Relaxed structures from a DFT study of the etch step CF4(g) → CF3 (on 1 O) + F (on 2 In) (CF4 breaking its C-F bond) on bare bixbyite In2O3(111)

They can include metastable forms, forms that only their symmetry keeps from distorting, and reference structures, such as a clean host or a free molecule. Many lattices were held, and may come from another functional. Learned potentials proposed many of the starting structures, and made any amorphous part.

A slab (48 In and 72 O atoms), relaxed in r2SCAN+rVV10 with the first 40 atoms held:
120
Lattice="14.3236 0 0 -7.1618 12.4046 0 0 0 25" pbc="T T F"
O -0.072 6.263 6
O 1.769 9.211 6
O -1.705 9.331 6
O 3.417 6.011 6.369
O -3.668 6.436 6.37
O 0.243 12.359 6.369
O 10.505 0.03 6.508
O 8.788 2.981 6.468
O 1.933 3.287 6.508
O 5.347 3.3 6.468
O 7.343 6.12 6.468
O 9.039 9.083 6.508
In -0.003 8.268 6.784
In 6.966 1.944 6.857
In 9.152 5.06 6.857
In 5.36 5.396 6.857
In -1.804 5.543 6.966
In 3.259 8.071 6.965
In -1.463 11.191 6.966
In 10.611 2.016 7.104
In 3.6 2.203 7.105
In 1.517 5.307 7.093
In 7.267 8.181 7.105
In -3.327 8.433 7.094
In 1.802 11.065 7.093
In 0.326 2.225 7.333
In -5.4 11.005 7.333
In 5.066 11.575 7.333
O 1.904 0.682 7.372
O 12.775 1.308 7.37
O 6.798 10.41 7.373
O 5.116 0.781 7.595
O 11.085 4.04 7.595
O 5.277 7.579 7.595
O -0.346 4.232 7.854
O 3.665 9.989 7.854
O -3.326 10.585 7.854
O 1.596 7.308 8.069
O -1.633 7.364 8.07
O 0.03 10.133 8.069
O 7.22 2.197 8.966
O 5.453 5.05 8.966
O 8.806 5.154 8.967
O 10.519 1.813 9.243
O 3.471 2.385 9.243
O 7.489 8.203 9.243
O 1.93 4.864 9.377
O -3.917 8.297 9.377
O 1.98 11.643 9.377
O 0.307 1.986 9.478
O -5.597 11.141 9.478
O 5.284 11.678 9.478
In 5.35 1.289 9.765
In 10.527 3.988 9.765
In 5.601 7.123 9.765
In 2.044 0.827 9.853
In 12.581 1.356 9.854
In 6.855 10.218 9.854
In -0.004 4.133 9.985
In 7.16 4.134 9.988
In -3.582 10.338 9.985
In 3.581 10.335 9.985
In 1.738 6.909 10.124
In -2.05 7.441 10.125
In 0.305 10.454 10.125
In 8.719 1.142 10.212
In 3.79 4.278 10.212
In 8.97 6.98 10.212
O -0.313 6.282 10.498
O 1.874 8.992 10.497
O -1.568 9.53 10.498
O -1.937 3.403 10.598
O 5.179 9.026 10.599
O -3.248 12.377 10.598
O 6.83 0.063 10.733
O 10.849 5.883 10.734
O 3.8 6.454 10.734
O 5.513 3.113 11.011
O 8.867 3.217 11.01
O 7.099 6.07 11.011
O 1.627 0.901 11.909
O 12.725 0.958 11.909
O 7.128 10.541 11.909
O 0.341 4.031 12.114
O -3.842 10.09 12.114
O 3.496 10.684 12.114
O 9.044 0.687 12.378
O 3.234 4.224 12.378
O 9.202 7.489 12.378
In -0.329 6.041 12.641
O 1.545 6.958 12.609
O -1.91 7.583 12.61
In 2.091 9.098 12.64
In -1.766 9.664 12.641
O 0.359 10.262 12.608
In 7.052 0.084 12.871
In -1.522 2.959 12.886
In 10.721 6.065 12.871
In 3.706 6.251 12.871
In 5.355 9.605 12.885
In -3.839 12.238 12.886
In 11.059 0.194 13.02
In 1.799 2.725 13.019
In 8.622 9.48 13.02
In 8.96 2.872 13.119
In 5.167 3.205 13.119
In 7.352 6.323 13.119
In 7.16 12.403 13.207
O 6.977 2.146 13.515
O -1.936 4.979 13.479
O 8.972 4.969 13.515
O 5.53 5.285 13.515
O 3.813 8.238 13.479
O -1.882 11.587 13.479
O 3.663 1.831 13.624
O 10.901 2.256 13.624
O 6.915 8.312 13.624
O 0.067 2.007 13.994
O -5.458 11.339 13.995
O 5.386 11.457 13.994

A slab (1 C, 4 F, 48 In and 72 O atoms), relaxed in r2SCAN+rVV10 with the first 40 atoms held:
125
Lattice="14.3236 0 0 -7.1618 12.4046 0 0 0 25" pbc="T T F"
O -0.072 6.263 6
O 1.769 9.211 6
O -1.705 9.331 6
O 3.417 6.011 6.369
O -3.668 6.436 6.37
O 0.243 12.359 6.369
O 10.505 0.03 6.508
O 8.788 2.981 6.468
O 1.933 3.287 6.508
O 5.347 3.3 6.468
O 7.343 6.12 6.468
O 9.039 9.083 6.508
In -0.003 8.268 6.784
In 6.966 1.944 6.857
In 9.152 5.06 6.857
In 5.36 5.396 6.857
In -1.804 5.543 6.966
In 3.259 8.071 6.965
In -1.463 11.191 6.966
In 10.611 2.016 7.104
In 3.6 2.203 7.105
In 1.517 5.307 7.093
In 7.267 8.181 7.105
In -3.327 8.433 7.094
In 1.802 11.065 7.093
In 0.326 2.225 7.333
In -5.4 11.005 7.333
In 5.066 11.575 7.333
O 1.904 0.682 7.372
O 12.775 1.308 7.37
O 6.798 10.41 7.373
O 5.116 0.781 7.595
O 11.085 4.04 7.595
O 5.277 7.579 7.595
O -0.346 4.232 7.854
O 3.665 9.989 7.854
O -3.326 10.585 7.854
O 1.596 7.308 8.069
O -1.633 7.364 8.07
O 0.03 10.133 8.069
O 7.219 2.198 8.967
O 5.452 5.05 8.967
O 8.806 5.155 8.967
O 10.519 1.813 9.242
O 3.47 2.385 9.243
O 7.49 8.202 9.242
O 1.929 4.865 9.379
O -3.917 8.298 9.378
O 1.979 11.643 9.375
O 0.307 1.987 9.478
O -5.597 11.142 9.478
O 5.285 11.678 9.477
In 5.349 1.29 9.766
In 10.527 3.989 9.765
In 5.601 7.122 9.765
In 2.043 0.827 9.854
In 12.581 1.357 9.853
In 6.855 10.217 9.852
In -0.004 4.134 9.987
In 7.159 4.134 9.989
In -3.582 10.338 9.986
In 3.58 10.333 9.983
In 1.737 6.911 10.125
In -2.05 7.441 10.125
In 0.304 10.454 10.125
In 8.718 1.142 10.209
In 3.789 4.278 10.213
In 8.97 6.98 10.212
O -0.312 6.284 10.502
O 1.873 8.992 10.501
O -1.569 9.529 10.499
O -1.937 3.403 10.599
O 5.181 9.024 10.597
O -3.25 12.377 10.6
O 6.828 0.062 10.734
O 10.849 5.884 10.735
O 3.798 6.455 10.735
O 5.513 3.114 11.012
O 8.867 3.221 11.009
O 7.099 6.07 11.012
O 1.627 0.902 11.91
O 12.726 0.959 11.909
O 7.128 10.541 11.908
O 0.34 4.032 12.116
O -3.843 10.091 12.115
O 3.502 10.684 12.105
O 9.044 0.691 12.366
O 3.233 4.225 12.379
O 9.2 7.489 12.379
In -0.328 6.044 12.645
O 1.545 6.964 12.622
O -1.91 7.584 12.616
In 2.092 9.107 12.646
In -1.766 9.666 12.642
O 0.358 10.265 12.606
In 7.057 0.081 12.873
In -1.524 2.959 12.887
In 10.72 6.065 12.873
In 3.704 6.255 12.872
In 5.356 9.607 12.882
In -3.838 12.24 12.887
In 11.054 0.193 13.011
In 1.797 2.727 13.021
In 8.622 9.481 13.021
In 8.96 2.872 13.117
In 5.167 3.205 13.12
In 7.351 6.325 13.12
In 7.159 12.403 13.208
O 6.978 2.146 13.517
O -1.937 4.979 13.481
O 8.972 4.969 13.517
O 5.529 5.287 13.517
O 3.814 8.242 13.483
O -1.882 11.588 13.481
O 3.663 1.833 13.627
O 10.9 2.252 13.629
O 6.914 8.314 13.63
O 0.066 2.008 13.997
O -5.458 11.34 13.996
O 5.385 11.459 13.995
F 2.465 11.226 15.016
F 3.822 10.009 16.199
C 3.046 11.064 16.236
F 3.724 12.149 16.526
F 2.074 10.883 17.115

A slab (1 C, 4 F, 48 In and 72 O atoms), relaxed in r2SCAN+rVV10 with the first 40 atoms held:
125
Lattice="14.3236 0 0 -7.1618 12.4046 0 0 0 25" pbc="T T F"
O -0.072 6.263 6
O 1.769 9.211 6
O -1.705 9.331 6
O 3.417 6.011 6.369
O -3.668 6.436 6.37
O 0.243 12.359 6.369
O 10.505 0.03 6.508
O 8.788 2.981 6.468
O 1.933 3.287 6.508
O 5.347 3.3 6.468
O 7.343 6.12 6.468
O 9.039 9.083 6.508
In -0.003 8.268 6.784
In 6.966 1.944 6.857
In 9.152 5.06 6.857
In 5.36 5.396 6.857
In -1.804 5.543 6.966
In 3.259 8.071 6.965
In -1.463 11.191 6.966
In 10.611 2.016 7.104
In 3.6 2.203 7.105
In 1.517 5.307 7.093
In 7.267 8.181 7.105
In -3.327 8.433 7.094
In 1.802 11.065 7.093
In 0.326 2.225 7.333
In -5.4 11.005 7.333
In 5.066 11.575 7.333
O 1.904 0.682 7.372
O 12.775 1.308 7.37
O 6.798 10.41 7.373
O 5.116 0.781 7.595
O 11.085 4.04 7.595
O 5.277 7.579 7.595
O -0.346 4.232 7.854
O 3.665 9.989 7.854
O -3.326 10.585 7.854
O 1.596 7.308 8.069
O -1.633 7.364 8.07
O 0.03 10.133 8.069
O 8.804 5.19 8.95
O 7.2 2.227 8.95
O 5.447 5.049 8.961
O 10.528 1.824 9.234
O 3.478 2.382 9.239
O 7.485 8.217 9.243
O 1.986 11.642 9.345
O 1.924 4.859 9.387
O -3.92 8.3 9.369
O 0.275 1.963 9.493
O -5.605 11.14 9.49
O 5.284 11.677 9.486
In 5.597 7.111 9.746
In 2.052 0.835 9.818
In 5.365 1.271 9.79
In 10.534 4 9.763
In 6.852 10.222 9.829
In 12.55 1.329 9.937
In -0.011 4.117 9.998
In 7.157 4.16 9.983
In -3.573 10.334 9.98
In 3.571 10.359 9.99
In 8.685 1.171 10.115
In 1.74 6.917 10.13
In -2.043 7.442 10.123
In 0.305 10.466 10.133
In 3.788 4.271 10.212
In 8.973 6.986 10.203
O -0.311 6.27 10.5
O 1.922 9.003 10.512
O -1.577 9.522 10.48
O 5.178 9.019 10.568
O -3.261 12.373 10.589
O 6.833 0.052 10.747
O 12.377 3.363 10.655
O 10.863 5.889 10.73
O 3.804 6.449 10.735
O 5.514 3.119 11.005
O 8.864 3.317 10.974
O 7.091 6.097 11.006
O 1.662 0.941 11.874
O 7.047 10.567 11.936
O 12.627 0.847 12.031
O 9.075 0.832 12.126
O 0.329 4.019 12.131
O -3.836 10.103 12.115
O 3.607 10.679 12.172
O 3.239 4.207 12.374
O 9.199 7.512 12.363
O 0.37 10.219 12.495
In -0.331 6.036 12.645
O 1.544 6.957 12.612
O -1.906 7.59 12.611
In -1.749 9.678 12.626
In 2.103 9.115 12.676
In 5.351 9.461 12.757
In -1.568 2.938 12.931
In 10.727 6.088 12.868
In 3.692 6.216 12.87
In -3.767 12.253 12.87
In 7.272 0.009 12.987
In 1.808 2.742 13.025
In 8.629 9.499 13.004
In 0.067 0.052 13.076
In 10.806 0.195 13.134
In 8.949 2.909 13.071
In 5.21 3.167 13.118
In 7.356 6.315 13.114
O -1.805 11.599 13.447
O 7.018 2.127 13.509
O -1.944 4.977 13.48
O 8.983 5 13.516
O 5.538 5.27 13.499
O 3.816 8.202 13.474
O 3.668 1.834 13.63
O 6.921 8.321 13.609
O 10.859 2.264 13.679
O -5.463 11.374 13.935
O 0.061 1.985 13.978
O 5.39 11.418 14.199
F 1.897 11.889 14.303
C 5.326 11.327 15.527
F 4.812 10.142 15.919
F 4.53 12.294 16.038
F 6.532 11.451 16.106

A slab (1 C, 4 F, 48 In and 72 O atoms), relaxed in r2SCAN+rVV10 with the first 40 atoms held:
125
Lattice="14.3236 0 0 -7.1618 12.4046 0 0 0 25" pbc="T T F"
O -0.072 6.263 6
O 1.769 9.211 6
O -1.705 9.331 6
O 3.417 6.011 6.369
O -3.668 6.436 6.37
O 0.243 12.359 6.369
O 10.505 0.03 6.508
O 8.788 2.981 6.468
O 1.933 3.287 6.508
O 5.347 3.3 6.468
O 7.343 6.12 6.468
O 9.039 9.083 6.508
In -0.003 8.268 6.784
In 6.966 1.944 6.857
In 9.152 5.06 6.857
In 5.36 5.396 6.857
In -1.804 5.543 6.966
In 3.259 8.071 6.965
In -1.463 11.191 6.966
In 10.611 2.016 7.104
In 3.6 2.203 7.105
In 1.517 5.307 7.093
In 7.267 8.181 7.105
In -3.327 8.433 7.094
In 1.802 11.065 7.093
In 0.326 2.225 7.333
In -5.4 11.005 7.333
In 5.066 11.575 7.333
O 1.904 0.682 7.372
O 12.775 1.308 7.37
O 6.798 10.41 7.373
O 5.116 0.781 7.595
O 11.085 4.04 7.595
O 5.277 7.579 7.595
O -0.346 4.232 7.854
O 3.665 9.989 7.854
O -3.326 10.585 7.854
O 1.596 7.308 8.069
O -1.633 7.364 8.07
O 0.03 10.133 8.069
O 7.219 2.198 8.967
O 5.452 5.05 8.967
O 8.806 5.156 8.966
O 10.519 1.813 9.242
O 3.471 2.385 9.243
O 7.49 8.203 9.242
O 1.93 4.864 9.379
O -3.917 8.298 9.378
O 1.979 11.643 9.375
O 0.307 1.986 9.478
O -5.597 11.142 9.478
O 5.285 11.678 9.477
In 5.35 1.289 9.766
In 10.527 3.989 9.765
In 5.602 7.122 9.765
In 2.044 0.827 9.854
In 12.581 1.356 9.853
In 6.855 10.218 9.852
In -0.004 4.133 9.986
In 7.16 4.134 9.989
In -3.582 10.338 9.985
In 3.58 10.334 9.983
In 1.738 6.91 10.124
In -2.049 7.441 10.125
In 0.305 10.454 10.125
In 8.718 1.142 10.209
In 3.789 4.278 10.214
In 8.97 6.981 10.212
O -0.312 6.283 10.5
O 1.874 8.992 10.5
O -1.568 9.53 10.498
O -1.937 3.403 10.599
O 5.18 9.025 10.598
O -3.249 12.377 10.6
O 6.828 0.062 10.734
O 10.849 5.884 10.734
O 3.799 6.455 10.736
O 5.513 3.114 11.012
O 8.867 3.221 11.01
O 7.099 6.07 11.012
O 1.627 0.901 11.91
O 12.725 0.959 11.909
O 7.128 10.541 11.907
O 0.34 4.031 12.115
O -3.842 10.091 12.115
O 3.499 10.684 12.107
O 9.044 0.692 12.366
O 3.233 4.225 12.38
O 9.202 7.489 12.378
In -0.328 6.042 12.643
O 1.546 6.961 12.616
O -1.909 7.584 12.612
In 2.092 9.105 12.644
In -1.766 9.666 12.641
O 0.359 10.264 12.604
In 7.057 0.082 12.873
In -1.525 2.959 12.888
In 10.721 6.065 12.871
In 3.705 6.255 12.873
In 5.356 9.606 12.882
In -3.838 12.239 12.887
In 11.053 0.192 13.013
In 1.798 2.726 13.02
In 8.622 9.481 13.02
In 8.961 2.872 13.118
In 5.167 3.205 13.121
In 7.352 6.324 13.12
In 7.159 12.403 13.206
O 6.979 2.146 13.518
O -1.936 4.979 13.481
O 8.973 4.969 13.517
O 5.529 5.287 13.518
O 3.813 8.242 13.485
O -1.881 11.588 13.481
O 3.663 1.832 13.627
O 10.9 2.252 13.631
O 6.914 8.313 13.626
O 0.066 2.007 13.996
O -5.458 11.339 13.995
O 5.385 11.458 13.994
F 2.477 11.38 15.128
C 3.095 11.33 16.339
F 3.82 10.239 16.399
F 10.996 0.001 16.477
F 2.154 11.303 17.268

A slab (1 C, 4 F, 48 In and 72 O atoms), relaxed in r2SCAN+rVV10 with the first 40 atoms held:
125
Lattice="14.3236 0 0 -7.1618 12.4046 0 0 0 25" pbc="T T F"
O -0.072 6.263 6
O 1.769 9.211 6
O -1.705 9.331 6
O 3.417 6.011 6.369
O -3.668 6.436 6.37
O 0.243 12.359 6.369
O 10.505 0.03 6.508
O 8.788 2.981 6.468
O 1.933 3.287 6.508
O 5.347 3.3 6.468
O 7.343 6.12 6.468
O 9.039 9.083 6.508
In -0.003 8.268 6.784
In 6.966 1.944 6.857
In 9.152 5.06 6.857
In 5.36 5.396 6.857
In -1.804 5.543 6.966
In 3.259 8.071 6.965
In -1.463 11.191 6.966
In 10.611 2.016 7.104
In 3.6 2.203 7.105
In 1.517 5.307 7.093
In 7.267 8.181 7.105
In -3.327 8.433 7.094
In 1.802 11.065 7.093
In 0.326 2.225 7.333
In -5.4 11.005 7.333
In 5.066 11.575 7.333
O 1.904 0.682 7.372
O 12.775 1.308 7.37
O 6.798 10.41 7.373
O 5.116 0.781 7.595
O 11.085 4.04 7.595
O 5.277 7.579 7.595
O -0.346 4.232 7.854
O 3.665 9.989 7.854
O -3.326 10.585 7.854
O 1.596 7.308 8.069
O -1.633 7.364 8.07
O 0.03 10.133 8.069
O 7.219 2.198 8.966
O 5.452 5.05 8.967
O 8.807 5.158 8.966
O 10.519 1.814 9.241
O 3.471 2.384 9.243
O 7.489 8.203 9.243
O 1.93 4.862 9.378
O -3.916 8.298 9.378
O 1.981 11.642 9.374
O 0.307 1.986 9.477
O -5.597 11.141 9.478
O 5.284 11.678 9.477
In 5.35 1.289 9.766
In 10.527 3.99 9.765
In 5.601 7.123 9.766
In 2.043 0.827 9.854
In 12.581 1.357 9.851
In 6.854 10.218 9.852
In -0.004 4.132 9.986
In 7.16 4.135 9.99
In -3.581 10.338 9.986
In 3.58 10.333 9.984
In 1.738 6.908 10.123
In -2.049 7.441 10.125
In 0.306 10.454 10.124
In 8.718 1.144 10.205
In 3.79 4.277 10.213
In 8.97 6.981 10.213
O -0.312 6.282 10.5
O 1.873 8.99 10.499
O -1.566 9.529 10.498
O -1.938 3.403 10.598
O 5.179 9.025 10.599
O -3.25 12.377 10.6
O 6.827 0.06 10.731
O 10.85 5.885 10.735
O 3.799 6.453 10.735
O 5.514 3.113 11.011
O 8.868 3.226 11.01
O 7.098 6.071 11.013
O 1.626 0.9 11.91
O 12.725 0.958 11.907
O 7.129 10.539 11.908
O 0.339 4.029 12.116
O -3.84 10.089 12.116
O 3.495 10.679 12.112
O 9.048 0.696 12.35
O 3.233 4.221 12.378
O 9.202 7.488 12.378
In -0.329 6.039 12.643
O 1.546 6.955 12.615
O -1.908 7.583 12.613
In 2.091 9.096 12.643
In -1.764 9.666 12.642
O 0.362 10.263 12.61
In 7.063 0.082 12.87
In -1.526 2.956 12.887
In 10.721 6.065 12.872
In 3.706 6.249 12.873
In 5.356 9.605 12.885
In -3.836 12.238 12.887
In 11.055 0.188 13.007
In 1.797 2.723 13.02
In 8.623 9.48 13.02
In 8.962 2.87 13.117
In 5.168 3.201 13.119
In 7.352 6.322 13.121
In 7.158 12.401 13.207
O 6.979 2.142 13.516
O -1.937 4.977 13.479
O 8.974 4.967 13.52
O 5.53 5.282 13.518
O 3.814 8.236 13.481
O -1.878 11.59 13.479
O 3.663 1.83 13.628
O 10.9 2.246 13.634
O 6.915 8.311 13.627
O 0.064 2.005 13.997
O -5.457 11.338 13.995
O 5.384 11.458 13.993
F 2.152 12.148 15.245
F 8.98 1.704 16.112
C 9.551 0.529 16.323
F 10.844 0.662 16.476
F 1.85 12.358 17.379

A slab (1 C, 4 F, 48 In and 72 O atoms), relaxed in r2SCAN+rVV10 with the first 40 atoms held:
125
Lattice="14.3236 0 0 -7.1618 12.4046 0 0 0 25" pbc="T T F"
O -0.072 6.263 6
O 1.769 9.211 6
O -1.705 9.331 6
O 3.417 6.011 6.369
O -3.668 6.436 6.37
O 0.243 12.359 6.369
O 10.505 0.03 6.508
O 8.788 2.981 6.468
O 1.933 3.287 6.508
O 5.347 3.3 6.468
O 7.343 6.12 6.468
O 9.039 9.083 6.508
In -0.003 8.268 6.784
In 6.966 1.944 6.857
In 9.152 5.06 6.857
In 5.36 5.396 6.857
In -1.804 5.543 6.966
In 3.259 8.071 6.965
In -1.463 11.191 6.966
In 10.611 2.016 7.104
In 3.6 2.203 7.105
In 1.517 5.307 7.093
In 7.267 8.181 7.105
In -3.327 8.433 7.094
In 1.802 11.065 7.093
In 0.326 2.225 7.333
In -5.4 11.005 7.333
In 5.066 11.575 7.333
O 1.904 0.682 7.372
O 12.775 1.308 7.37
O 6.798 10.41 7.373
O 5.116 0.781 7.595
O 11.085 4.04 7.595
O 5.277 7.579 7.595
O -0.346 4.232 7.854
O 3.665 9.989 7.854
O -3.326 10.585 7.854
O 1.596 7.308 8.069
O -1.633 7.364 8.07
O 0.03 10.133 8.069
O 7.22 2.197 8.967
O 5.453 5.05 8.967
O 8.807 5.154 8.967
O 10.519 1.813 9.243
O 3.472 2.385 9.243
O 7.49 8.203 9.243
O 1.931 4.864 9.379
O -3.916 8.296 9.377
O 1.979 11.644 9.378
O 0.306 1.986 9.476
O -5.597 11.14 9.477
O 5.284 11.678 9.478
In 2.043 0.826 9.848
In 5.35 1.291 9.766
In 10.528 3.988 9.765
In 5.602 7.123 9.766
In 12.581 1.356 9.854
In 6.854 10.218 9.853
In -0.004 4.133 9.985
In 7.16 4.134 9.99
In -3.582 10.336 9.984
In 3.58 10.335 9.985
In 1.739 6.909 10.125
In -2.049 7.44 10.126
In 0.305 10.456 10.125
In 8.719 1.143 10.213
In 3.791 4.278 10.215
In 8.97 6.98 10.212
O -0.312 6.281 10.498
O 1.874 8.993 10.498
O -1.567 9.53 10.498
O -1.937 3.403 10.599
O 5.179 9.026 10.599
O -3.249 12.375 10.595
O 6.829 0.065 10.736
O 10.849 5.883 10.735
O 3.8 6.454 10.735
O 5.515 3.115 11.013
O 8.867 3.218 11.012
O 7.102 6.071 11.011
O 1.62 0.897 11.901
O 12.725 0.959 11.909
O 7.128 10.54 11.909
O 0.342 4.031 12.113
O -3.842 10.087 12.112
O 3.496 10.685 12.114
O 9.043 0.688 12.38
O 3.235 4.227 12.384
O 9.203 7.489 12.38
In -0.327 6.041 12.642
O 1.546 6.96 12.61
O -1.909 7.583 12.609
In 2.09 9.1 12.642
In -1.765 9.663 12.641
O 0.359 10.264 12.61
In 7.049 0.086 12.874
In -1.521 2.96 12.887
In 10.722 6.063 12.872
In 3.709 6.255 12.873
In 5.356 9.606 12.887
In -3.84 12.234 12.872
In 11.059 0.195 13.02
In 1.799 2.722 13.012
In 8.623 9.481 13.022
In 8.96 2.871 13.122
In 5.171 3.212 13.125
In 7.355 6.326 13.12
In 7.16 12.403 13.203
O 6.977 2.146 13.522
O -1.934 4.979 13.48
O 8.974 4.969 13.517
O 5.534 5.292 13.511
O 3.813 8.24 13.482
O -1.884 11.585 13.481
O 3.666 1.823 13.596
O 10.903 2.257 13.626
O 6.916 8.315 13.628
O 0.07 2.007 13.994
O -5.455 11.341 13.993
O 5.387 11.459 13.994
F 4.827 3.265 15.935
F 4.936 1.111 16.202
F 3.058 2.148 16.511
C 4.368 2.215 16.638
F 4.681 2.405 17.912
